Relaxed structures from a DFT study of one added water molecule (whole or as two hydroxyls) in amorphous In-Ga oxide (In:Ga = 1:1)

They can include metastable forms and reference structures, such as a clean host or a free molecule. Learned potentials proposed many of the starting structures, and made any amorphous part.

A periodic cell (Ga36H2In36O109), relaxed in r2SCAN:
183
Lattice="13.1439 0 0 0 13.1439 0 0 0 13.1439" pbc="T T T"
O 3.754 12.775 0.115
In 10.463 7.395 0.227
O 5.7 7.519 0.161
O 12.969 4.054 0.267
O 12.73 0.902 0.44
In 2.72 10.758 0.447
Ga 5.404 3.526 0.538
O 9.613 5.425 0.523
Ga 12.762 10.024 0.459
Ga 7.984 0.364 0.557
In 7.423 6.364 0.643
In 8.085 10.094 0.877
O 11.429 11.489 0.865
Ga 8.327 3.196 1.023
O 12.221 6.501 1.013
O 6.949 4.404 1.076
O 8.696 8.028 1.134
In 0.85 2.48 1.329
O 3.336 7.667 1.352
O 0.946 11.243 1.384
In 11.32 4.426 1.492
O 7.357 1.74 1.645
In 3.723 0.895 1.751
O 7.875 12.092 1.761
Ga 11.998 13.013 1.784
O 4.682 2.752 1.989
O 9.828 3.111 1.992
In 5.282 8.564 1.952
O 12.301 9.238 2.126
O 4.203 10.574 2.118
H 10.526 9.952 2.319
O 10.358 0.48 2.511
O 1.907 1.086 2.609
O 6.687 6.9 2.629
O 9.604 10.116 2.611
O 1.802 3.885 2.69
O 6.917 9.667 2.715
O 12.322 2.794 2.789
O 5.295 0.363 3.012
In 12.297 7.381 3.026
In 6.071 11.619 3.036
O 4.155 5.422 3.181
In 2.732 7.056 3.246
Ga 6.068 2.119 3.288
In 0.298 10.604 3.28
Ga 10.618 2.149 3.43
O 11.515 5.345 3.441
In 8.404 8.081 3.417
In 9.313 12.088 3.443
O 12.773 12.58 3.418
Ga 5.986 5.514 3.631
O 1.962 9.239 3.609
Ga 3.323 3.851 3.717
O 6.806 3.888 3.722
O 0.833 6.497 3.825
Ga 3.542 10.255 3.844
O 4.401 8.374 3.918
In 0.257 4.368 4.026
O 10.473 7.669 4.013
In 1.284 0.313 4.419
O 4.506 2.672 4.517
O 2.53 11.714 4.629
O 9.62 3.612 4.653
Ga 10.109 5.619 4.652
O 8.352 6.191 4.673
O 7.51 12.008 4.72
O 7.27 1.718 4.835
O 12.69 9.496 4.945
O 5.067 10.816 4.864
O 10.555 11.564 5.003
O 10.763 1.341 5.129
Ga 7.864 3.46 5.209
O 8.513 9.102 5.253
In 10.629 9.446 5.345
O 2.332 4.331 5.359
O 5.673 6.051 5.372
O 12.82 3.224 5.612
O 2.837 7.248 5.631
Ga 4.673 7.578 5.605
In 1.405 8.918 5.61
Ga 6.938 0.268 5.85
O 2.219 1.459 5.925
In 6.883 10.205 5.887
Ga 11.411 12.948 5.886
Ga 4.03 1.79 6.027
O 0.104 12.957 6.138
O 5.1 0.294 6.197
O 10.677 5.235 6.335
In 10.914 3.046 6.463
In 7.387 6.536 6.499
In 3.737 11.756 6.463
Ga 2.512 5.704 6.598
O 5.987 8.346 6.615
In 1.22 3.125 6.941
O 7.298 4.287 6.889
O 2.707 9.96 6.885
O 10.804 8.109 7.064
H 9.714 11.254 7.263
O 9.108 2.292 7.422
O 0.89 8.09 7.412
O 10.334 10.534 7.436
O 7.742 12.976 7.483
O 4.032 5.796 7.59
O 10.913 0.049 7.694
O 4.063 2.534 7.735
O 1.151 5.101 7.666
O 5.354 11.146 7.708
Ga 0.873 0.273 7.771
O 7.715 9.969 7.835
Ga 12.352 8.304 7.989
Ga 9.297 8.987 8.004
In 5.256 4.232 8.123
O 8.58 7.171 8.07
O 2.779 12.967 8.122
In 10.567 5.666 8.281
Ga 9.279 0.562 8.419
O 11.554 3.735 8.418
Ga 2.389 8.816 8.361
O 0.549 1.937 8.479
Ga 8.242 3.482 8.502
Ga 6.408 12.34 8.644
In 5.877 9.31 8.671
O 4.107 8.302 8.762
O 0.332 12.098 8.902
O 12.182 6.714 9.047
Ga 3.929 1.083 9.12
In 11.49 11.6 9.187
O 5.776 0.785 9.287
O 5.995 6.103 9.347
O 12.108 9.528 9.324
O 9 4.9 9.427
Ga 0.669 5.74 9.373
O 6.668 3.357 9.48
Ga 4.019 6.556 9.466
O 2.07 6.943 9.537
O 9.466 12.076 9.651
Ga 12.399 2.94 9.86
O 9.268 9.071 9.895
O 1.856 9.693 9.853
O 8.883 1.619 9.963
In 2.097 11.688 9.956
O 3.921 4.725 10.096
In 7.92 7.108 10.108
O 6.705 11.286 10.147
O 0.641 4.183 10.404
Ga 8.468 10.704 10.412
O 3.05 1.977 10.471
O 6.511 8.622 10.553
O 3.871 12.664 10.588
O 11.885 1.277 10.674
In 11.505 8.213 10.759
In 6.949 1.664 10.892
In 5.833 4.724 11.056
O 11.011 3.487 11.235
O 9.988 6.864 11.287
In 1.853 8.169 11.314
Ga 10.108 1.838 11.449
O 11.846 11.814 11.356
In 2.56 3.819 11.453
O 0.03 6.961 11.45
O 3.887 7.453 11.457
In 9.468 4.775 11.573
O 1.403 12.813 11.623
O 7.527 5.783 11.728
Ga 12.825 0.193 11.843
Ga 2.907 0.744 11.887
In 5.378 11.78 11.9
O 5.636 2.802 12.013
Ga 5.303 8.795 11.962
O 3.936 10.145 11.968
O 8.969 10.767 12.228
O 6.795 0.126 12.315
O 8.597 2.871 12.318
Ga 10.418 11.838 12.491
O 2.098 5.623 12.649
O 11.392 9.11 12.628
O 9.66 0.417 12.71
Ga 0.276 5.749 12.837
O 1.205 9.452 12.759
O 4.599 4.947 12.854
O 2.472 2.243 13.029
O 6.248 10.158 13.042
Ga 3.74 6.516 13.115

A periodic cell (Ga36H2In36O109), relaxed in HSE06:
183
Lattice="13.1439 0 0 0 13.1439 0 0 0 13.1439" pbc="T T T"
O 3.734 12.785 0.117
In 10.457 7.376 0.227
O 5.753 7.627 0.178
O 12.966 4.046 0.278
O 12.748 0.887 0.456
O 9.653 5.41 0.506
Ga 12.783 10.007 0.473
In 2.731 10.767 0.457
Ga 7.965 0.357 0.551
Ga 5.466 3.556 0.55
In 7.382 6.372 0.633
In 8.064 10.084 0.861
O 11.467 11.479 0.853
Ga 8.372 3.183 1.017
O 12.237 6.496 1.011
O 7.024 4.406 1.099
O 8.694 8.007 1.134
In 0.857 2.476 1.333
O 3.341 7.628 1.369
O 0.973 11.202 1.412
In 11.325 4.425 1.49
O 7.382 1.745 1.641
In 3.731 0.905 1.744
O 7.872 12.087 1.758
Ga 12.025 12.988 1.792
O 4.708 2.742 1.954
O 9.866 3.087 1.989
In 5.268 8.545 1.985
O 12.32 9.223 2.138
O 4.203 10.555 2.126
H 10.52 9.96 2.281
O 10.393 0.446 2.535
O 1.926 1.089 2.611
O 6.667 6.894 2.631
O 9.6 10.122 2.563
O 1.794 3.875 2.704
O 6.91 9.664 2.692
O 12.341 2.794 2.794
O 5.307 0.353 2.976
In 12.285 7.367 3.015
In 6.073 11.614 3.025
O 4.131 5.419 3.224
Ga 6.059 2.113 3.279
In 2.724 7.052 3.257
In 0.292 10.579 3.293
Ga 10.649 2.127 3.42
O 11.501 5.342 3.439
In 8.415 8.072 3.391
In 9.312 12.064 3.431
O 12.813 12.556 3.415
Ga 5.966 5.52 3.641
O 1.961 9.248 3.644
Ga 3.3 3.85 3.746
O 6.763 3.887 3.739
O 0.826 6.499 3.809
O 4.375 8.368 3.926
Ga 3.542 10.263 3.855
In 0.246 4.374 4.006
O 10.481 7.671 4.01
In 1.307 0.297 4.415
O 4.467 2.634 4.492
O 9.594 3.612 4.645
Ga 10.09 5.602 4.647
O 8.347 6.21 4.649
O 2.568 11.734 4.644
O 7.509 12.012 4.707
O 7.242 1.718 4.838
O 5.087 10.805 4.857
O 12.688 9.5 4.969
O 10.551 11.555 4.995
O 10.781 1.356 5.13
Ga 7.842 3.456 5.198
O 8.528 9.116 5.198
O 2.321 4.317 5.374
O 5.671 6.068 5.379
In 10.633 9.43 5.361
O 12.772 3.317 5.618
Ga 4.664 7.585 5.608
In 1.391 8.894 5.621
O 2.833 7.234 5.663
Ga 6.916 0.26 5.841
In 6.901 10.187 5.837
O 2.19 1.478 5.922
Ga 11.398 12.945 5.88
Ga 4.006 1.78 6.024
O 0.092 12.974 6.121
O 5.079 0.282 6.18
O 10.562 5.23 6.361
In 10.877 3.059 6.45
In 7.391 6.528 6.476
In 3.745 11.74 6.471
Ga 2.533 5.676 6.608
O 5.983 8.363 6.589
In 1.159 3.131 6.928
O 7.289 4.287 6.875
O 2.714 9.94 6.856
O 10.783 8.095 7.097
H 9.742 11.248 7.268
O 0.865 8.124 7.433
O 10.332 10.507 7.432
O 9.121 2.306 7.458
O 7.714 13.007 7.484
O 4.038 5.745 7.614
O 10.882 0.018 7.682
O 4.088 2.506 7.734
O 1.171 5.093 7.678
Ga 0.86 0.27 7.754
O 7.686 10.007 7.78
O 5.301 11.165 7.767
Ga 12.328 8.315 8.014
Ga 9.253 8.998 8.01
O 8.491 7.214 8.057
O 2.76 12.963 8.114
In 5.239 4.198 8.171
In 10.618 5.646 8.301
Ga 2.402 8.816 8.342
Ga 9.265 0.558 8.424
O 11.582 3.735 8.389
O 0.537 1.931 8.461
Ga 8.234 3.535 8.467
In 5.866 9.318 8.632
O 4.111 8.28 8.732
Ga 6.406 12.344 8.65
O 0.311 12.089 8.877
Ga 3.921 1.062 9.113
O 12.21 6.709 9.068
In 11.48 11.591 9.197
O 5.76 0.779 9.315
O 9.017 4.931 9.402
Ga 0.703 5.744 9.375
O 5.973 6.088 9.381
O 12.067 9.51 9.366
O 6.689 3.373 9.478
Ga 4.025 6.548 9.467
O 2.09 6.953 9.537
O 9.468 12.05 9.633
O 1.884 9.713 9.826
Ga 12.382 2.946 9.855
O 9.171 9.063 9.889
In 2.07 11.705 9.938
O 8.87 1.571 9.988
In 7.896 7.15 10.098
O 3.916 4.725 10.152
O 6.72 11.314 10.156
O 0.637 4.179 10.389
Ga 8.463 10.714 10.435
O 3.048 1.954 10.464
O 6.446 8.625 10.514
O 3.845 12.651 10.588
O 11.887 1.301 10.698
In 11.608 8.16 10.81
In 6.94 1.684 10.886
In 5.847 4.76 11.076
O 10.987 3.499 11.184
O 10.048 6.87 11.288
In 1.901 8.226 11.296
O 11.827 11.843 11.35
Ga 10.095 1.844 11.441
In 2.515 3.77 11.41
O 0.131 6.947 11.476
O 3.873 7.462 11.494
In 9.476 4.8 11.561
O 1.383 12.819 11.598
O 7.561 5.828 11.717
Ga 12.815 0.202 11.852
Ga 2.887 0.73 11.885
In 5.371 11.807 11.873
O 5.664 2.858 12.013
Ga 5.309 8.836 11.969
O 3.934 10.155 11.991
O 8.998 10.756 12.24
O 6.764 0.165 12.316
O 8.624 2.89 12.313
Ga 10.422 11.848 12.507
O 9.649 0.416 12.719
O 2.14 5.503 12.703
O 11.429 9.068 12.65
O 1.215 9.481 12.733
O 4.79 5.075 12.937
Ga 0.32 5.732 12.868
O 2.441 2.238 13.003
O 6.28 10.232 12.976
Ga 3.707 6.495 13.115

A periodic cell (Ga36H2In36O109), relaxed in r2SCAN:
183
Lattice="13.1439 0 0 0 13.1439 0 0 0 13.1439" pbc="T T T"
In 10.391 7.46 0.105
O 3.772 12.82 0.117
O 5.684 7.56 0.167
O 0.074 4.114 0.356
Ga 12.748 9.966 0.408
In 2.713 10.766 0.429
O 12.696 0.923 0.477
Ga 5.274 3.53 0.525
Ga 8.013 0.409 0.61
O 9.429 5.559 0.565
In 7.4 6.405 0.65
O 12.084 6.438 0.788
In 8.05 10.199 0.809
O 11.403 11.45 0.889
O 6.814 4.442 1.023
O 8.678 8.194 1.032
Ga 8.2 3.241 1.074
In 11.265 4.248 1.126
In 0.909 2.417 1.337
O 0.901 11.236 1.298
O 3.353 7.713 1.372
O 7.322 1.74 1.705
In 3.756 0.857 1.805
O 7.957 12.1 1.779
Ga 11.983 12.987 1.807
O 9.766 3.115 1.949
O 4.651 2.735 2.008
In 5.254 8.601 1.965
O 12.421 9.066 2.03
O 4.186 10.613 2.103
O 1.88 0.909 2.537
O 10.35 0.466 2.574
O 6.756 6.954 2.648
O 6.882 9.736 2.631
O 12.304 2.712 2.709
O 1.862 3.681 2.804
In 12.222 7.213 2.853
O 5.309 0.376 3.085
O 9.609 10.051 3.14
In 6.124 11.668 3.058
O 11.454 5.231 3.236
O 4.159 5.481 3.209
In 0.27 10.521 3.168
Ga 6.078 2.14 3.323
In 2.712 7.126 3.273
In 8.424 8.235 3.252
Ga 10.609 2.162 3.428
O 12.745 12.492 3.428
O 0.834 6.362 3.506
O 6.759 3.918 3.629
Ga 5.995 5.578 3.643
O 1.98 9.276 3.638
In 9.377 12.07 3.563
Ga 3.373 3.899 3.779
In 0.18 4.32 3.829
Ga 3.57 10.291 3.843
O 10.375 7.469 3.948
O 4.419 8.414 3.951
In 1.282 0.254 4.395
Ga 10.098 5.496 4.504
O 4.545 2.705 4.55
O 9.7 3.508 4.635
O 8.285 5.719 4.74
O 2.595 11.741 4.656
O 7.325 1.827 4.845
O 5.106 10.855 4.842
O 7.525 12.044 4.773
In 10.599 9.476 4.937
O 12.694 9.619 4.923
Ga 7.867 3.691 5.125
O 10.941 1.335 5.155
O 8.245 8.69 5.303
O 10.427 11.581 5.328
O 2.467 4.411 5.448
O 5.729 6.168 5.383
O 12.809 3.461 5.61
O 2.767 7.338 5.622
Ga 4.632 7.623 5.672
In 1.415 9.133 5.665
Ga 7.022 0.377 5.871
O 2.227 1.474 5.904
In 6.889 10.217 5.857
Ga 11.463 12.933 5.981
Ga 4.055 1.834 6.055
O 0.174 12.914 6.15
O 5.171 0.375 6.223
H 11.713 6.271 6.153
O 12.518 6.896 6.154
O 10.591 5.3 6.323
In 7.515 6.853 6.307
In 3.833 11.835 6.447
In 10.936 3.032 6.455
H 0.029 6.317 6.611
Ga 2.517 5.822 6.65
O 5.898 8.447 6.71
In 1.29 3.245 6.814
O 7.267 4.226 6.919
O 10.672 8.873 6.938
O 2.8 10.075 6.931
O 9.227 2.294 7.523
O 0.91 8.383 7.498
O 7.786 13.109 7.527
O 1.067 5.266 7.646
O 4.064 5.959 7.577
Ga 1.046 0.308 7.694
O 4.088 2.652 7.726
Ga 12.267 8.378 7.72
O 5.442 11.234 7.687
O 11.036 0.063 7.795
O 7.789 10.057 7.767
In 5.336 4.369 8.021
Ga 9.219 8.99 8.018
O 8.688 7.145 8.051
O 2.894 13.054 8.114
O 0.669 2.008 8.345
In 10.499 5.565 8.355
Ga 2.404 8.984 8.434
Ga 9.362 0.562 8.487
Ga 8.18 3.452 8.465
O 11.588 3.736 8.466
Ga 6.446 12.452 8.641
In 5.885 9.433 8.691
O 12.029 6.853 8.874
O 4.106 8.444 8.869
O 0.445 12.263 8.951
Ga 3.973 1.224 9.122
O 11.985 9.619 9.145
O 5.799 0.862 9.332
O 6.005 6.142 9.331
In 11.627 11.7 9.261
Ga 0.591 5.905 9.44
O 6.644 3.381 9.501
O 8.982 4.799 9.495
Ga 4.038 6.654 9.467
O 2.077 7.026 9.501
Ga 12.716 2.868 9.636
O 9.544 12.012 9.557
O 9.262 9.108 9.875
O 1.808 9.791 9.945
In 2.164 11.77 10.023
O 8.977 1.59 10.081
O 3.896 4.817 10.056
In 7.867 7.095 10.074
O 6.738 11.346 10.119
O 3 2.06 10.442
O 0.665 4.242 10.356
Ga 8.491 10.753 10.402
O 6.553 8.681 10.533
In 11.429 8.253 10.586
O 3.909 12.768 10.615
O 11.964 1.568 10.755
In 6.976 1.724 10.959
In 5.766 4.71 11.036
O 9.921 6.857 11.191
O 13.09 6.878 11.206
In 1.856 8.138 11.311
O 3.947 7.509 11.433
O 11.859 12.007 11.369
In 2.589 3.925 11.467
Ga 10.109 1.943 11.613
In 9.302 4.791 11.643
O 7.413 5.82 11.719
O 1.429 12.93 11.654
Ga 12.867 0.352 11.86
Ga 2.955 0.846 11.896
Ga 5.31 8.848 11.931
O 3.934 10.211 11.942
In 5.381 11.854 11.905
O 5.501 2.791 11.999
O 10.893 3.584 12.096
O 9.011 10.841 12.198
O 8.384 2.859 12.341
O 6.84 0.144 12.353
O 2.055 5.917 12.494
O 11.421 9.119 12.477
Ga 10.449 11.909 12.526
Ga 0.246 5.781 12.734
O 9.7 0.48 12.798
O 4.415 4.925 12.826
O 1.224 9.364 12.785
O 2.502 2.33 13.013
O 6.248 10.211 12.966
Ga 3.761 6.6 13.107

A periodic cell (Ga36H2In36O109), relaxed in HSE06:
183
Lattice="13.1439 0 0 0 13.1439 0 0 0 13.1439" pbc="T T T"
In 10.381 7.461 0.1
O 3.749 12.833 0.117
O 5.709 7.605 0.178
O 0.044 4.125 0.376
Ga 12.764 9.95 0.411
In 2.727 10.752 0.434
O 12.716 0.922 0.489
Ga 5.306 3.547 0.532
Ga 7.999 0.394 0.604
O 9.427 5.574 0.555
In 7.391 6.405 0.65
O 12.078 6.452 0.784
In 8.023 10.193 0.771
O 11.439 11.454 0.872
O 6.851 4.439 1.046
O 8.68 8.205 1.027
Ga 8.217 3.224 1.067
In 11.246 4.262 1.115
In 0.912 2.437 1.342
O 0.932 11.197 1.307
O 3.36 7.672 1.391
O 7.343 1.731 1.705
In 3.762 0.849 1.809
O 7.97 12.081 1.769
Ga 12.003 12.982 1.81
O 9.779 3.112 1.947
O 4.669 2.713 1.982
In 5.248 8.573 1.987
O 12.437 9.057 2.032
O 4.188 10.583 2.103
O 10.378 0.449 2.597
O 1.902 0.953 2.555
O 6.877 9.732 2.596
O 12.31 2.716 2.715
O 6.765 6.948 2.657
O 1.849 3.712 2.813
In 12.205 7.213 2.847
O 5.33 0.354 3.046
In 6.136 11.652 3.057
O 11.435 5.241 3.23
In 8.434 8.258 3.233
O 9.622 10.049 3.168
In 0.277 10.504 3.167
Ga 6.07 2.131 3.318
O 4.149 5.477 3.256
In 2.702 7.111 3.28
Ga 10.623 2.161 3.426
O 12.793 12.476 3.408
O 0.816 6.379 3.519
In 9.381 12.059 3.556
O 6.723 3.914 3.662
Ga 5.993 5.582 3.661
O 1.984 9.279 3.663
Ga 3.356 3.895 3.803
In 0.154 4.331 3.807
Ga 3.571 10.293 3.845
O 10.367 7.472 3.949
O 4.402 8.403 3.952
In 1.302 0.246 4.39
O 4.503 2.654 4.522
Ga 10.087 5.497 4.51
O 9.688 3.506 4.637
O 2.637 11.769 4.649
O 7.308 1.818 4.84
O 8.279 5.703 4.768
O 5.124 10.838 4.831
O 7.531 12.036 4.768
In 10.61 9.481 4.949
O 12.696 9.603 4.913
Ga 7.855 3.682 5.133
O 10.96 1.354 5.16
O 8.226 8.691 5.278
O 10.448 11.591 5.306
O 5.739 6.19 5.395
O 2.484 4.383 5.482
O 12.789 3.51 5.597
O 2.772 7.319 5.645
Ga 4.63 7.634 5.667
In 1.398 9.088 5.663
In 6.893 10.215 5.849
Ga 7.008 0.369 5.862
O 2.208 1.476 5.921
Ga 11.463 12.944 5.98
Ga 4.04 1.826 6.059
O 0.173 12.927 6.131
O 5.157 0.361 6.206
H 11.724 6.281 6.165
O 12.522 6.898 6.197
O 10.587 5.309 6.326
In 7.519 6.889 6.287
In 10.924 3.046 6.443
In 3.841 11.822 6.444
Ga 2.537 5.797 6.666
H 0.027 6.316 6.651
O 5.89 8.463 6.7
In 1.247 3.253 6.799
O 7.253 4.174 6.928
O 2.811 10.052 6.881
O 10.664 8.892 6.954
O 9.25 2.295 7.544
O 0.892 8.428 7.516
O 7.772 13.122 7.523
O 1.069 5.272 7.647
O 4.07 5.909 7.603
Ga 1.052 0.317 7.669
O 4.134 2.628 7.729
Ga 12.253 8.385 7.748
O 7.775 10.055 7.747
O 5.428 11.237 7.704
O 11.025 0.042 7.79
In 5.358 4.346 8.034
O 8.656 7.155 8.045
Ga 9.203 8.993 8.027
O 2.893 13.05 8.109
O 0.665 2.013 8.33
O 11.598 3.738 8.442
In 10.512 5.554 8.351
Ga 2.424 9.001 8.406
Ga 9.36 0.556 8.485
Ga 8.187 3.446 8.471
Ga 6.45 12.448 8.643
In 5.875 9.432 8.678
O 4.107 8.423 8.848
O 12.023 6.849 8.892
O 0.435 12.263 8.916
Ga 3.981 1.217 9.121
O 11.961 9.614 9.176
O 5.998 6.121 9.349
In 11.626 11.702 9.262
O 5.796 0.843 9.359
Ga 0.601 5.907 9.445
O 6.657 3.381 9.513
O 9.003 4.797 9.487
Ga 4.036 6.638 9.462
O 2.079 7.031 9.5
O 9.545 11.998 9.538
Ga 12.712 2.87 9.62
O 9.222 9.104 9.878
O 1.857 9.822 9.917
In 2.139 11.806 10.003
O 8.967 1.573 10.088
O 3.89 4.824 10.097
In 7.848 7.104 10.069
O 6.746 11.346 10.114
O 0.66 4.24 10.341
O 3.018 2.056 10.441
Ga 8.494 10.762 10.407
O 6.51 8.663 10.508
In 11.444 8.235 10.606
O 3.887 12.76 10.62
O 11.96 1.6 10.763
In 6.972 1.729 10.965
In 5.767 4.717 11.045
O 9.926 6.866 11.193
O 13.125 6.884 11.216
In 1.87 8.183 11.273
In 2.568 3.909 11.449
O 11.841 12.048 11.354
O 3.921 7.524 11.458
Ga 10.091 1.952 11.614
In 9.296 4.807 11.639
O 1.407 12.96 11.619
O 7.42 5.834 11.715
Ga 12.854 0.381 11.863
Ga 2.936 0.849 11.897
Ga 5.307 8.857 11.936
In 5.367 11.868 11.883
O 5.523 2.814 12.006
O 3.936 10.214 11.965
O 10.866 3.595 12.1
O 9.03 10.845 12.198
O 8.383 2.865 12.335
O 6.822 0.152 12.352
O 2.065 5.83 12.519
O 11.434 9.102 12.484
Ga 10.456 11.92 12.534
Ga 0.253 5.785 12.748
O 9.691 0.483 12.802
O 1.23 9.364 12.764
O 4.496 4.971 12.853
O 6.266 10.246 12.902
O 2.463 2.346 12.987
Ga 3.73 6.589 13.102
